Relaxed structures: Pbcn V2C(010) on Fm-3m Co(111)

1 cell of V2C(010) on 4 of Co(111), with [100] along [1-21]; the film is strained by −0.9% and −4.8% in the plane and +2.2% along its normal. The learned potential PET-MAD placed the film on the substrate, for up to three pairs of terminations. DFT then relaxed up to 6 Å on each side of the interface, with the rest of the substrate held and the rest of the film rigid, and the same atoms of each slab alone.

The interface (10 C, 24 Co and 20 V atoms), relaxed in r2SCAN+rVV10:
54
Lattice="0 4.2894 0 -4.953 0 0 0 0 38.4" pbc="T T F"
Co -3.715 0.715 6.698
Co -1.238 0.715 6.698
Co -2.477 2.86 6.698
Co 0 2.86 6.698
Co -2.477 1.43 8.72
Co 0 1.43 8.72
Co -3.715 3.575 8.72
Co -1.238 3.575 8.72
Co -2.477 0 10.742
Co 0 0 10.742
Co -3.715 2.145 10.742
Co -1.238 2.145 10.742
Co -3.701 0.69 12.762
Co -1.222 0.704 12.751
Co -2.466 2.829 12.756
Co -4.935 2.852 12.76
Co -4.932 1.416 14.748
Co -1.24 3.559 14.723
Co -2.459 1.352 14.819
Co -3.66 3.505 14.822
Co -1.21 2.171 16.675
Co -4.924 4.244 16.65
Co -3.674 1.96 16.871
Co -2.377 4.182 17.11
C -2.431 2.383 18.363
V -0.78 1.175 18.721
V -4.113 3.483 18.735
V -3.241 1.222 19.904
V -1.627 3.438 19.92
C -4.919 2.321 20.08
C -2.436 0.176 21.479
V -0.811 1.286 21.559
V -4.052 3.344 21.559
V -3.285 1.299 22.893
V -1.577 3.329 22.894
C -4.907 0.168 22.966
C -2.43 2.312 24.438
V -0.83 1.191 24.474
V -4.028 3.434 24.475
V -3.307 1.19 25.844
V -1.552 3.432 25.847
C -4.906 2.312 25.882
C -2.43 0.166 27.352
V -0.824 1.288 27.398
V -4.035 3.334 27.398
C -4.907 0.165 28.79
V -3.304 1.297 28.756
V -1.555 3.323 28.753
V -0.844 1.135 30.336
C -2.428 2.308 30.273
V -4.012 3.483 30.335
V -3.34 1.219 31.618
V -1.518 3.396 31.619
C -4.905 2.308 31.727

The strained slab of Pbcn V2C(010) alone (10 C and 20 V atoms), relaxed in r2SCAN+rVV10:
30
Lattice="0 4.2894 0 -4.953 0 0 0 0 26.88" pbc="T T F"
V -0.829 1.208 6.943
C -2.396 2.285 6.9
V -3.962 3.361 6.943
V -3.292 1.117 8.239
V -1.499 3.452 8.239
C -4.872 2.285 8.284
C -2.395 0.14 9.786
V -0.772 1.262 9.821
V -4.018 3.308 9.821
C -4.872 0.14 11.236
V -3.25 1.26 11.18
V -1.541 3.31 11.18
C -2.396 2.285 12.716
V -0.796 1.164 12.752
V -3.994 3.407 12.753
V -3.273 1.163 14.122
V -1.518 3.405 14.126
C -4.872 2.285 14.161
C -2.395 0.138 15.63
V -0.79 1.26 15.677
V -4 3.306 15.676
V -3.27 1.269 17.035
V -1.521 3.296 17.031
C -4.872 0.137 17.069
V -0.81 1.108 18.615
C -2.394 2.281 18.552
V -3.978 3.456 18.614
V -3.306 1.192 19.896
V -1.484 3.368 19.898
C -4.871 2.281 20.005

The interface (10 C, 24 Co and 20 V atoms), relaxed in r2SCAN+rVV10:
54
Lattice="0 4.2894 0 -4.953 0 0 0 0 38.4" pbc="T T F"
Co -3.715 0.715 6.574
Co -1.238 0.715 6.574
Co -2.477 2.86 6.574
Co 0 2.86 6.574
Co -2.477 1.43 8.596
Co 0 1.43 8.596
Co -3.715 3.575 8.596
Co -1.238 3.575 8.596
Co -2.477 0 10.618
Co 0 0 10.618
Co -3.715 2.145 10.618
Co -1.238 2.145 10.618
Co -3.707 0.705 12.621
Co -1.229 0.72 12.621
Co -4.941 2.855 12.624
Co -2.467 2.86 12.619
Co -2.484 1.441 14.617
Co -1.227 3.583 14.607
Co -4.921 1.412 14.653
Co -3.684 3.555 14.654
Co -1.209 2.151 16.528
Co -2.411 0.044 16.604
Co -4.928 4.24 16.625
Co -3.676 2.136 16.755
V -0.439 1.188 18.67
C -3.736 2.139 18.689
V -2.079 3.098 18.675
C -1.247 4.285 20.082
V -2.869 1.104 20.191
V -4.58 3.179 20.195
V -0.396 1.118 21.536
V -2.096 3.169 21.538
C -3.722 4.289 21.598
V -2.862 1.017 23.113
C -1.242 2.143 23.061
V -4.576 3.269 23.113
V -0.385 1.023 24.47
C -3.719 2.143 24.518
V -2.099 3.265 24.469
V -2.841 1.121 26.032
V -4.595 3.167 26.031
C -1.242 4.288 25.996
V -0.367 1.121 27.392
V -2.114 3.165 27.392
C -3.718 4.287 27.437
V -2.844 1.031 28.942
C -1.24 2.141 28.895
V -4.59 3.254 28.946
V -0.381 1.024 30.339
V -2.1 3.254 30.346
C -3.717 2.138 30.38
V -2.879 0.913 31.711
V -4.562 3.352 31.711
C -1.239 4.288 31.904

The strained slab of Pbcn V2C(010) alone (10 C and 20 V atoms), relaxed in r2SCAN+rVV10:
30
Lattice="0 4.2894 0 -4.953 0 0 0 0 26.88" pbc="T T F"
C -3.703 2.154 6.808
V -0.368 1.216 6.957
V -2.087 3.096 6.957
C -1.227 0.01 8.281
V -2.844 1.132 8.363
V -4.564 3.176 8.363
V -0.374 1.123 9.726
V -2.079 3.185 9.725
C -3.703 0.009 9.784
C -1.227 2.154 11.248
V -2.844 1.029 11.3
V -4.562 3.279 11.299
V -0.37 1.034 12.655
C -3.703 2.154 12.704
V -2.084 3.276 12.654
C -1.227 0.01 14.181
V -2.825 1.132 14.218
V -4.58 3.178 14.217
C -3.702 0.009 15.623
V -0.352 1.132 15.578
V -2.099 3.176 15.578
V -2.829 1.042 17.128
C -1.225 2.152 17.081
V -4.574 3.265 17.132
V -0.366 1.035 18.525
V -2.084 3.265 18.531
C -3.702 2.149 18.566
V -2.864 0.924 19.896
V -4.547 3.363 19.896
C -1.224 0.01 20.09
